Relaxed crystal structures

CuGaGeP3 (P4/nmm), relaxed in r2SCAN+rVV10:
{"group": "P4/nmm", "origin": 2, "cell": {"a": 3.453, "c": 16.299}, "sites": [["Cu", "2c", 0.25, 0.25, 0.0203], ["Ga", "2c", 0.25, 0.25, 0.1676], ["Ge", "2c", 0.25, 0.25, 0.6557], ["P", "2c", 0.25, 0.25, 0.3114], ["P", "2c", 0.25, 0.25, 0.5099], ["P", "2c", 0.25, 0.25, 0.8832]]}

CuGaGeP3 (I-42d), relaxed in r2SCAN+rVV10:
{"group": "I-42d", "cell": {"a": 5.359, "c": 31.693}, "sites": [["Ga", "4a", 0, 0, 0], ["Ga", "4b", 0, 0, 0.5], ["Cu", "8c", 0, 0, 0.3342], ["Ge", "8c", 0, 0, 0.1656], ["P", "8d", 0.2642, 0.25, 0.125], ["P", "16e", 0.7437, 0.2434, 0.0437]]}

CuGaGeP3 (Pnnm), relaxed in r2SCAN+rVV10:
{"group": "Pnnm", "cell": {"a": 22.023, "b": 5.358, "c": 3.863}, "sites": [["Cu", "4g", 0.047, 0.1496, 0], ["P", "4g", 0.4676, 0.8433, 0], ["Ge", "4g", 0.3818, 0.0941, 0], ["P", "4g", 0.1164, 0.8507, 0], ["Ga", "4g", 0.2053, 0.0891, 0], ["P", "4g", 0.2942, 0.8429, 0]]}

CuGaSiP3 (Pnnm), no spin, relaxed in r2SCAN+rVV10:
{"group": "Pnnm", "cell": {"a": 21.677, "b": 5.325, "c": 3.813}, "sites": [["Cu", "4g", 0.0485, 0.1435, 0], ["P", "4g", 0.4659, 0.8465, 0], ["Si", "4g", 0.3822, 0.0907, 0], ["P", "4g", 0.1171, 0.8335, 0], ["Ga", "4g", 0.2047, 0.0892, 0], ["P", "4g", 0.2963, 0.8481, 0]]}

CuGaGeP3 (P1), relaxed in r2SCAN+rVV10:
{"group": "P1", "cell": {"a": 5.338, "b": 6.587, "c": 27.778, "alpha": 88.05, "beta": 90.09, "gamma": 66.05}, "sites": [["Ga", "1a", 0, 0, 0], ["P", "1a", 0.293, 0.3985, 0.0431], ["Cu", "1a", 0.6015, 0.7891, 0.0847], ["Ga", "1a", 0.9068, 0.188, 0.1267], ["Ge", "1a", 0.2024, 0.5792, 0.1709], ["Ge", "1a", 0.508, 0.9737, 0.2138], ["Cu", "1a", 0.8112, 0.3647, 0.2575], ["Ga", "1a", 0.1173, 0.756, 0.3002], ["Ge", "1a", 0.4212, 0.1486, 0.3435], ["Ge", "1a", 0.7253, 0.5408, 0.3868], ["Cu", "1a", 0.0295, 0.9322, 0.4295], ["Ga", "1a", 0.3342, 0.3238, 0.4729], ["Ge", "1a", 0.6384, 0.7166, 0.5163], ["Ge", "1a", 0.9418, 0.1088, 0.5592], ["Cu", "1a", 0.2469, 0.4991, 0.6021], ["Ga", "1a", 0.5459, 0.8884, 0.6449], ["Ge", "1a", 0.8491, 0.2854, 0.6878], ["Ga", "1a", 0.1641, 0.6732, 0.7318], ["Cu", "1a", 0.4564, 0.0569, 0.7772], ["Cu", "1a", 0.9446, 0.074, 0.7811], ["Ga", "1a", 0.7711, 0.4518, 0.8208], ["Ge", "1a", 0.0821, 0.8244, 0.8679], ["Cu", "1a", 0.3768, 0.226, 0.9139], ["Cu", "1a", 0.8801, 0.2179, 0.9079], ["Ga", "1a", 0.6967, 0.6057, 0.9576], ["P", "1a", 0.2237, 0.0961, 0.063], ["P", "1a", 0.4906, 0.501, 0.1036], ["P", "1a", 0.7987, 0.8787, 0.1473], ["P", "1a", 0.096, 0.2811, 0.1949], ["P", "1a", 0.4263, 0.6586, 0.235], ["P", "1a", 0.7143, 0.0717, 0.2779], ["P", "1a", 0.0135, 0.4474, 0.3203], ["P", "1a", 0.317, 0.8484, 0.3671], ["P", "1a", 0.6421, 0.2268, 0.408], ["P", "1a", 0.9321, 0.6398, 0.4507], ["P", "1a", 0.2309, 0.0148, 0.4927], ["P", "1a", 0.5337, 0.4161, 0.5396], ["P", "1a", 0.8603, 0.7949, 0.5809], ["P", "1a", 0.1496, 0.2066, 0.6231], ["P", "1a", 0.4477, 0.5827, 0.6653], ["P", "1a", 0.7462, 0.9817, 0.7121], ["P", "1a", 0.0722, 0.3638, 0.7538], ["P", "1a", 0.367, 0.7549, 0.8009], ["P", "1a", 0.6572, 0.1315, 0.8468], ["P", "1a", 0.9872, 0.5205, 0.8889], ["P", "1a", 0.2968, 0.9176, 0.9334], ["P", "1a", 0.5719, 0.3022, 0.9798], ["P", "1a", 0.9087, 0.6896, 0.0249]]}

CuGaGeP3 (P1), relaxed in r2SCAN+rVV10:
{"group": "P1", "cell": {"a": 5.357, "b": 5.356, "c": 31.321, "alpha": 92.5, "beta": 92.5, "gamma": 88.95}, "sites": [["Cu", "1a", 0, 0, 0], ["Cu", "1a", 0.4998, 0.5002, 0.0002], ["Cu", "1a", 0.494, -0.0063, -0.0244], ["Cu", "1a", -0.0056, 0.4951, -0.0208], ["P", "1a", 0.2557, 0.2616, 0.0361], ["P", "1a", 0.7633, 0.7553, 0.0361], ["Ga", "1a", 0.5204, 0.0195, 0.0805], ["Ge", "1a", 0.0208, 0.5198, 0.0817], ["P", "1a", 0.7804, 0.2814, 0.1254], ["P", "1a", 0.2834, 0.7796, 0.1254], ["Ga", "1a", 0.043, 0.0418, 0.1701], ["Ga", "1a", 0.5435, 0.5419, 0.1714], ["P", "1a", 0.3025, 0.2988, 0.2135], ["P", "1a", 0.8055, 0.8064, 0.2135], ["Ga", "1a", 0.5652, 0.0638, 0.2591], ["Ga", "1a", 0.0654, 0.5641, 0.2587], ["P", "1a", 0.8332, 0.3185, 0.3019], ["P", "1a", 0.319, 0.8311, 0.3022], ["Cu", "1a", 0.0861, 0.0854, 0.3433], ["Ge", "1a", 0.5867, 0.5846, 0.3432], ["P", "1a", 0.3344, 0.3338, 0.3839], ["P", "1a", 0.8576, 0.8578, 0.3839], ["P", "1a", 0.617, 0.1176, 0.4255], ["P", "1a", 0.0949, 0.5956, 0.4255], ["Cu", "1a", 0.8685, 0.3647, 0.4665], ["Ga", "1a", 0.3646, 0.8679, 0.4655], ["P", "1a", 0.1197, 0.1341, 0.5079], ["P", "1a", 0.6346, 0.6189, 0.5072], ["Ge", "1a", 0.389, 0.3877, 0.5519], ["Ge", "1a", 0.8881, 0.8869, 0.5519], ["P", "1a", 0.6417, 0.1405, 0.597], ["P", "1a", 0.1579, 0.6567, 0.597], ["Ga", "1a", 0.9103, 0.4084, 0.6377], ["Cu", "1a", 0.4098, 0.9089, 0.6376], ["P", "1a", 0.1789, 0.1607, 0.6795], ["P", "1a", 0.662, 0.6776, 0.6794], ["Ge", "1a", 0.4315, 0.4304, 0.7237], ["Ge", "1a", 0.9314, 0.9303, 0.7237], ["P", "1a", 0.7006, 0.1995, 0.7689], ["P", "1a", 0.1849, 0.6838, 0.7689], ["Cu", "1a", 0.9528, 0.4517, 0.8091], ["Ga", "1a", 0.4529, 0.9519, 0.8096], ["P", "1a", 0.2038, 0.2216, 0.8512], ["P", "1a", 0.7228, 0.7028, 0.8512], ["Ge", "1a", 0.4743, 0.4733, 0.8954], ["Ge", "1a", 0.9743, 0.9734, 0.8954], ["P", "1a", 0.7389, 0.2381, 0.9416], ["P", "1a", 0.2329, 0.7316, 0.9416]]}

CuGaGeP3 (Pmna), relaxed in r2SCAN+rVV10:
{"group": "Pmna", "cell": {"a": 7.734, "b": 5.392, "c": 11.004}, "sites": [["Cu", "4h", 0, 0.1718, 0.0911], ["Ge", "4h", 0, 0.1359, 0.4124], ["Ga", "4g", 0.25, 0.6417, 0.25], ["P", "8i", 0.2474, 0.3746, 0.0785], ["P", "4h", 0, 0.8895, 0.2368]]}

CuGaGeP3 (P2), relaxed in r2SCAN+rVV10:
{"group": "P2", "cell": {"a": 5.37, "b": 47.194, "c": 5.363, "beta": 89.92}, "sites": [["Cu", "1a", 0, 0, 0], ["Cu", "1d", 0.5, 0, 0.5], ["P", "2e", 0.2232, 0.0249, 0.277], ["Cu", "1b", 0, 0.0556, 0.5], ["Cu", "1c", 0.5, 0.0399, 0], ["P", "2e", 0.7221, 0.0702, 0.2261], ["Cu", "1a", 0, 0.0952, 0], ["Cu", "1d", 0.5, 0.0961, 0.5], ["P", "2e", 0.2529, 0.1212, 0.2424], ["Ga", "1b", 0, 0.1501, 0.5], ["Ge", "1c", 0.5, 0.1507, 0], ["P", "2e", 0.7588, 0.1801, 0.2389], ["Cu", "1a", 0, 0.2079, 0], ["Ge", "1d", 0.5, 0.2066, 0.5], ["P", "2e", 0.2433, 0.2343, 0.2461], ["Ge", "1b", 0, 0.2635, 0.5], ["Ga", "1c", 0.5, 0.2636, 0], ["P", "2e", 0.7455, 0.2929, 0.2588], ["Ge", "1a", 0, 0.3201, 0], ["Cu", "1d", 0.5, 0.3201, 0.5], ["P", "2e", 0.2586, 0.3472, 0.2548], ["Ga", "1b", 0, 0.3766, 0.5], ["Ge", "1c", 0.5, 0.3766, 0], ["P", "2e", 0.7548, 0.4059, 0.2413], ["Cu", "1a", 0, 0.4331, 0], ["Ge", "1d", 0.5, 0.4331, 0.5], ["P", "2e", 0.2414, 0.4602, 0.2452], ["Ge", "1b", 0, 0.4896, 0.5], ["Ga", "1c", 0.5, 0.4896, 0], ["P", "2e", 0.7453, 0.5189, 0.2586], ["Ge", "1a", 0, 0.5461, 0], ["Cu", "1d", 0.5, 0.546, 0.5], ["P", "2e", 0.2587, 0.5732, 0.255], ["Ga", "1b", 0, 0.6026, 0.5], ["Ge", "1c", 0.5, 0.6026, 0], ["P", "2e", 0.7546, 0.6319, 0.2414], ["Cu", "1a", 0, 0.6589, 0], ["Ge", "1d", 0.5, 0.6592, 0.5], ["P", "2e", 0.2405, 0.6861, 0.2454], ["Ge", "1b", 0, 0.7159, 0.5], ["Ga", "1c", 0.5, 0.7155, 0], ["P", "2e", 0.7449, 0.7449, 0.256], ["Ge", "1a", 0, 0.773, 0], ["Cu", "1d", 0.5, 0.7715, 0.5], ["P", "2e", 0.2606, 0.7993, 0.2574], ["Ga", "1b", 0, 0.8282, 0.5], ["Ga", "1c", 0.5, 0.8288, 0], ["P", "2e", 0.7492, 0.8578, 0.2529], ["Ga", "1a", 0, 0.8866, 0], ["Ga", "1d", 0.5, 0.8871, 0.5], ["P", "2e", 0.2512, 0.916, 0.2473], ["Ga", "1b", 0, 0.9446, 0.5], ["Ga", "1c", 0.5, 0.946, 0], ["P", "2e", 0.7552, 0.9744, 0.2553]]}

CuGaGeP3 (P-1), relaxed in r2SCAN+rVV10:
{"group": "P-1", "cell": {"a": 5.347, "b": 5.348, "c": 47.108, "alpha": 88.36, "beta": 88.36, "gamma": 89.63}, "sites": [["Cu", "2i", 0.7491, -0.001, 0.0035], ["Cu", "2i", 0.2488, 0.4988, 0.0045], ["P", "2i", 0.9887, 0.2411, 0.0302], ["P", "2i", 0.496, 0.7435, 0.0302], ["Ga", "2i", 0.2347, -0.0153, 0.0609], ["Ga", "2i", 0.7345, 0.4845, 0.0614], ["P", "2i", 0.4851, 0.2167, 0.09], ["P", "2i", 0.9698, 0.738, 0.09], ["Cu", "2i", 0.7204, 0.9703, 0.1181], ["Ge", "2i", 0.2208, 0.4707, 0.1167], ["P", "2i", 0.958, 0.2085, 0.1446], ["P", "2i", 0.4696, 0.7188, 0.1446], ["Ga", "2i", 0.2064, 0.9562, 0.1743], ["Ge", "2i", 0.7065, 0.4563, 0.1739], ["P", "2i", 0.4445, 0.2083, 0.2036], ["P", "2i", 0.9536, 0.6894, 0.2036], ["Ge", "2i", 0.6922, 0.942, 0.231], ["Cu", "2i", 0.1922, 0.442, 0.2311], ["P", "2i", 0.944, 0.1899, 0.2582], ["P", "2i", 0.4267, 0.6804, 0.2583], ["Ge", "2i", 0.1779, 0.9277, 0.2879], ["Ga", "2i", 0.678, 0.4277, 0.2879], ["P", "2i", 0.4248, 0.1624, 0.3173], ["P", "2i", 0.9164, 0.6782, 0.3173], ["Cu", "2i", 0.6637, 0.9134, 0.3443], ["Ge", "2i", 0.1637, 0.4133, 0.3451], ["P", "2i", 0.8959, 0.15, 0.3718], ["P", "2i", 0.4181, 0.6629, 0.3719], ["Ga", "2i", 0.1495, 0.8992, 0.4015], ["Ge", "2i", 0.6497, 0.3989, 0.4018], ["P", "2i", 0.3863, 0.1499, 0.4309], ["P", "2i", 0.8973, 0.6345, 0.4309], ["Ga", "2i", 0.6346, 0.8853, 0.458], ["Cu", "2i", 0.136, 0.3862, 0.4581], ["P", "2i", 0.8914, 0.138, 0.4857], ["P", "2i", 0.3655, 0.6186, 0.486]]}

CuGaGeP3 (P2), relaxed in r2SCAN+rVV10:
{"group": "P2", "cell": {"a": 5.349, "b": 42.996, "c": 5.349, "beta": 90.02}, "sites": [["Cu", "1a", 0, 0, 0], ["Cu", "1d", 0.5, -0.0009, 0.5], ["Cu", "1b", 0, -0.0001, 0.5], ["Cu", "1c", 0.5, 1.0004, 0], ["P", "2e", 0.2486, 0.0323, 0.2506], ["Ga", "1b", 0, 0.0672, 0.5], ["Ga", "1c", 0.5, 0.0666, 0], ["P", "2e", 0.7579, 0.0984, 0.2392], ["Cu", "1a", 0, 0.1289, 0], ["Ge", "1d", 0.5, 0.1274, 0.5], ["P", "2e", 0.2444, 0.1581, 0.2449], ["Ge", "1b", 0, 0.19, 0.5], ["Ga", "1c", 0.5, 0.1905, 0], ["P", "2e", 0.7456, 0.2226, 0.2594], ["Ge", "1a", 0, 0.2524, 0], ["Cu", "1d", 0.5, 0.2526, 0.5], ["P", "2e", 0.2588, 0.2824, 0.2547], ["Ga", "1b", 0, 0.3146, 0.5], ["Ge", "1c", 0.5, 0.3147, 0], ["P", "2e", 0.7551, 0.347, 0.2413], ["Cu", "1a", 0, 0.3769, 0], ["Ge", "1d", 0.5, 0.3768, 0.5], ["P", "2e", 0.2413, 0.4068, 0.245], ["Ge", "1b", 0, 0.4391, 0.5], ["Ga", "1c", 0.5, 0.4391, 0], ["P", "2e", 0.7451, 0.4714, 0.2587], ["Ge", "1a", 0, 0.5013, 0], ["Cu", "1d", 0.5, 0.5012, 0.5], ["P", "2e", 0.2587, 0.5311, 0.2551], ["Ga", "1b", 0, 0.5635, 0.5], ["Ge", "1c", 0.5, 0.5635, 0], ["P", "2e", 0.7546, 0.5957, 0.2414], ["Cu", "1a", 0, 0.6255, 0], ["Ge", "1d", 0.5, 0.6258, 0.5], ["P", "2e", 0.2401, 0.6555, 0.245], ["Ge", "1b", 0, 0.6882, 0.5], ["Ga", "1c", 0.5, 0.6878, 0], ["P", "2e", 0.7429, 0.7202, 0.2577], ["Ge", "1a", 0, 0.7502, 0], ["Cu", "1d", 0.5, 0.7503, 0.5], ["P", "2e", 0.2555, 0.7801, 0.2526], ["Ga", "1b", 0, 0.8116, 0.5], ["Ga", "1c", 0.5, 0.8121, 0], ["P", "2e", 0.7466, 0.8446, 0.2544], ["Cu", "1a", 0, 0.8724, 0], ["P", "1d", 0.5, 0.8725, 0.5], ["P", "2e", 0.2518, 0.9007, 0.2517], ["Ga", "1b", 0, 0.9328, 0.5], ["Ga", "1c", 0.5, 0.9327, 0], ["P", "2e", 0.7557, 0.9668, 0.2434]]}

CuGaGeP3 (P-1), relaxed in r2SCAN+rVV10:
{"group": "P-1", "cell": {"a": 6.568, "b": 6.563, "c": 36.372, "alpha": 88.24, "beta": 93.47, "gamma": 120.01}, "sites": [["Cu", "2i", 0.3368, 0.0012, 0.0191], ["Cu", "2i", 0.6761, 0.6699, 0.0261], ["Cu", "2i", 0.0022, 0.3281, 0.0262], ["P", "2i", 0.669, -0.003, 0.0434], ["P", "2i", 0.0194, 0.6713, 0.0409], ["P", "2i", 0.3456, 0.331, 0.0408], ["Cu", "2i", 0.7031, 0.0009, 0.1049], ["Ge", "2i", 0.0345, 0.6687, 0.1042], ["Ge", "2i", 0.3701, 0.3319, 0.1042], ["P", "2i", 0.0333, 0.0016, 0.1258], ["P", "2i", 0.3889, 0.6796, 0.1258], ["P", "2i", 0.7109, 0.3243, 0.1258], ["Ga", "2i", 0.0661, -0.0011, 0.1895], ["Ge", "2i", 0.3943, 0.6622, 0.1902], ["Ga", "2i", 0.7306, 0.3353, 0.1896], ["P", "2i", 0.4053, -0.0039, 0.2139], ["P", "2i", 0.7364, 0.6665, 0.2141], ["P", "2i", 0.0727, 0.3329, 0.2142], ["Ga", "2i", 0.4354, -0.0052, 0.2794], ["Ga", "2i", 0.758, 0.675, 0.2796], ["Ga", "2i", 0.0866, 0.3244, 0.2796], ["P", "2i", 0.7693, 0.0009, 0.3029], ["P", "2i", 0.0979, 0.6639, 0.3009], ["P", "2i", 0.4348, 0.3296, 0.3005], ["Cu", "2i", 0.7884, -0.0007, 0.3649], ["Ge", "2i", 0.1329, 0.6677, 0.3662], ["Ge", "2i", 0.4542, 0.3385, 0.3657], ["P", "2i", 0.1207, -0.0004, 0.385], ["P", "2i", 0.4762, 0.6766, 0.3873], ["P", "2i", 0.7956, 0.3223, 0.386], ["Ga", "2i", 0.1583, 0.0037, 0.4498], ["Cu", "2i", 0.4847, 0.6635, 0.4489], ["Ge", "2i", 0.8168, 0.3364, 0.4512], ["P", "2i", 0.4914, -0.0163, 0.4696], ["P", "2i", 0.8174, 0.6722, 0.4696], ["P", "2i", 0.1683, 0.3468, 0.4697]]}

CuGaGeP3 (C2), relaxed in r2SCAN+rVV10:
{"group": "C2", "cell": {"a": 5.357, "b": 101.582, "c": 5.359, "beta": 89.99}, "sites": [["Cu", "2a", 0, -0.0001, 0], ["Cu", "2b", 0, 0.5, 0.5], ["Cu", "2b", 0, 0.0012, 0.5], ["Cu", "2a", 0, 0.5, 0], ["P", "4c", 0.2496, 0.0137, 0.2478], ["Cu", "2b", 0, 0.0269, 0.5], ["Ga", "2a", 0, 0.5281, 0], ["P", "4c", 0.7592, 0.0399, 0.2607], ["Ga", "2a", 0, 0.0535, 0], ["Ge", "2b", 0, 0.5533, 0.5], ["P", "4c", 0.2624, 0.0672, 0.2427], ["Ge", "2b", 0, 0.0795, 0.5], ["Cu", "2a", 0, 0.58, 0], ["P", "4c", 0.7464, 0.0924, 0.2425], ["Ge", "2a", 0, 0.106, 0], ["Ga", "2b", 0, 0.606, 0.5], ["P", "4c", 0.2415, 0.1197, 0.2547], ["Cu", "2b", 0, 0.1323, 0.5], ["Ge", "2a", 0, 0.6323, 0], ["P", "4c", 0.7549, 0.145, 0.2587], ["Ga", "2a", 0, 0.1586, 0], ["Ge", "2b", 0, 0.6586, 0.5], ["P", "4c", 0.2587, 0.1722, 0.2451], ["Ge", "2b", 0, 0.1849, 0.5], ["Cu", "2a", 0, 0.6849, 0], ["P", "4c", 0.7452, 0.1975, 0.2413], ["Ge", "2a", 0, 0.2112, 0], ["Ga", "2b", 0, 0.7112, 0.5], ["P", "4c", 0.2414, 0.2248, 0.2548], ["Cu", "2b", 0, 0.2374, 0.5], ["Ge", "2a", 0, 0.7375, 0], ["P", "4c", 0.755, 0.2501, 0.2587], ["Ga", "2a", 0, 0.2638, 0], ["Ge", "2b", 0, 0.7637, 0.5], ["P", "4c", 0.2585, 0.2774, 0.2455], ["Ge", "2b", 0, 0.2901, 0.5], ["Cu", "2a", 0, 0.79, 0], ["P", "4c", 0.745, 0.3027, 0.2401], ["Ge", "2a", 0, 0.3165, 0], ["Ga", "2b", 0, 0.8163, 0.5], ["P", "4c", 0.2423, 0.33, 0.2569], ["Cu", "2b", 0, 0.3427, 0.5], ["Ge", "2a", 0, 0.8428, 0], ["P", "4c", 0.7527, 0.3553, 0.2557], ["Ga", "2a", 0, 0.3687, 0], ["Ga", "2b", 0, 0.8689, 0.5], ["P", "4c", 0.2456, 0.3826, 0.2531], ["P", "2b", 0, 0.3945, 0.5], ["Cu", "2a", 0, 0.8944, 0], ["P", "4c", 0.7516, 0.4063, 0.2526], ["Ga", "2a", 0, 0.4199, 0], ["Ga", "2b", 0, 0.92, 0.5], ["P", "4c", 0.2544, 0.4335, 0.2438], ["Ga", "2b", 0, 0.4467, 0.5], ["Ga", "2a", 0, 0.9474, 0], ["P", "4c", 0.7639, 0.4607, 0.2405], ["Cu", "2a", 0, 0.4738, 0], ["Ge", "2b", 0, 0.9722, 0.5], ["P", "4c", 0.2534, 0.4866, 0.2535]]}

CuGaGeP3 (C2221), relaxed in r2SCAN+rVV10:
{"group": "C222_1", "cell": {"a": 5.343, "b": 95.697, "c": 5.306}, "sites": [["Cu", "4b", 0, 0.0244, 0.25], ["Cu", "4b", 0, 0.1359, 0.25], ["Cu", "4b", 0, 0.2497, 0.25], ["Cu", "4b", 0, 0.3083, 0.25], ["Cu", "4b", 0, 0.4201, 0.25], ["Cu", "4b", 0, 0.7502, 0.25], ["Ga", "4b", 0, 0.4779, 0.25], ["Ga", "4b", 0, 0.6079, 0.25], ["Ga", "4b", 0, 0.7195, 0.25], ["Ga", "4b", 0, 0.7801, 0.25], ["Ga", "4b", 0, 0.8361, 0.25], ["Ga", "4b", 0, 0.9489, 0.25], ["Ge", "4b", 0, 0.0797, 0.25], ["Ge", "4b", 0, 0.1923, 0.25], ["Ge", "4b", 0, 0.3641, 0.25], ["Ge", "4b", 0, 0.5521, 0.25], ["Ge", "4b", 0, 0.6641, 0.25], ["Ge", "4b", 0, 0.8922, 0.25], ["P", "8c", 0.131, 0.0107, 0.576], ["P", "8c", 0.2408, 0.1224, 0.4949], ["P", "8c", 0.2413, 0.4629, 0.5101], ["P", "8c", 0.2428, 0.2945, 0.4891], ["P", "8c", 0.2443, 0.3215, 0.0058], ["P", "8c", 0.2443, 0.4067, 0.4922], ["P", "8c", 0.2437, 0.4337, 0.0087], ["P", "8c", 0.2454, 0.2647, 0.0012], ["P", "8c", 0.2457, 0.1494, 0.0097]]}

CuGaGeP3 (P21/c), relaxed in r2SCAN+rVV10:
{"group": "P2_1/n", "cell": {"a": 6.472, "b": 6.373, "c": 11.063, "beta": 94.59}, "sites": [["Cu", "4e", 0.0929, 0.0931, 0.0949], ["P", "4e", 0.0813, 0.44, 0.0835], ["Ge", "4e", 0.4165, 0.5794, 0.0833], ["P", "4e", 0.395, 0.9508, 0.0693], ["Ga", "4e", 0.5794, 0.0825, 0.2488], ["P", "4e", 0.5835, 0.452, 0.2613]]}

CuGaGeP3 (P2221), relaxed in r2SCAN+rVV10:
{"group": "P222_1", "cell": {"a": 5.534, "b": 31.284, "c": 5.243}, "sites": [["Cu", "2c", 0, 0.0406, 0.25], ["Cu", "2c", 0, 0.2027, 0.25], ["Cu", "2c", 0, 0.7165, 0.25], ["Cu", "2c", 0, 0.8785, 0.25], ["Ga", "2c", 0, 0.3681, 0.25], ["Ga", "2c", 0, 0.5435, 0.25], ["Ga", "2d", 0.5, 0.4558, 0.25], ["Ga", "2d", 0.5, 0.6312, 0.25], ["Ge", "2d", 0.5, 0.1215, 0.25], ["Ge", "2d", 0.5, 0.2846, 0.25], ["Ge", "2d", 0.5, 0.7971, 0.25], ["Ge", "2d", 0.5, 0.9596, 0.25], ["P", "2a", 0.2386, 0, 0], ["P", "2b", 0.2514, 0.5, 0], ["P", "4e", 0.2391, 0.0811, 0.5006], ["P", "4e", 0.2386, 0.162, 0.9997], ["P", "4e", 0.24, 0.2432, 0.4982], ["P", "4e", 0.2448, 0.3246, 0.9902], ["P", "4e", 0.2479, 0.4124, 0.5006]]}

CuGaGeP3 (P2221), no spin, relaxed in r2SCAN+rVV10:
{"group": "P222_1", "cell": {"a": 5.325, "b": 31.663, "c": 5.396}, "sites": [["Cu", "2c", 0, 0.0409, 0.25], ["Cu", "2c", 0, 0.7143, 0.25], ["Cu", "2d", 0.5, 0.122, 0.25], ["Cu", "2d", 0.5, 0.7956, 0.25], ["Ga", "2c", 0, 0.3695, 0.25], ["Ga", "2c", 0, 0.5431, 0.25], ["Ga", "2d", 0.5, 0.4562, 0.25], ["Ga", "2d", 0.5, 0.6305, 0.25], ["Ge", "2c", 0, 0.2038, 0.25], ["Ge", "2c", 0, 0.8775, 0.25], ["Ge", "2d", 0.5, 0.2855, 0.25], ["Ge", "2d", 0.5, 0.9594, 0.25], ["P", "2a", 0.7655, 0, 0], ["P", "2b", 0.7486, 0.5, 0], ["P", "4e", 0.243, 0.326, 0.5063], ["P", "4e", 0.2482, 0.2445, 0.9865], ["P", "4e", 0.2482, 0.4131, 0.9985], ["P", "4e", 0.2494, 0.0816, 0.0134], ["P", "4e", 0.2669, 0.1631, 0.5]]}
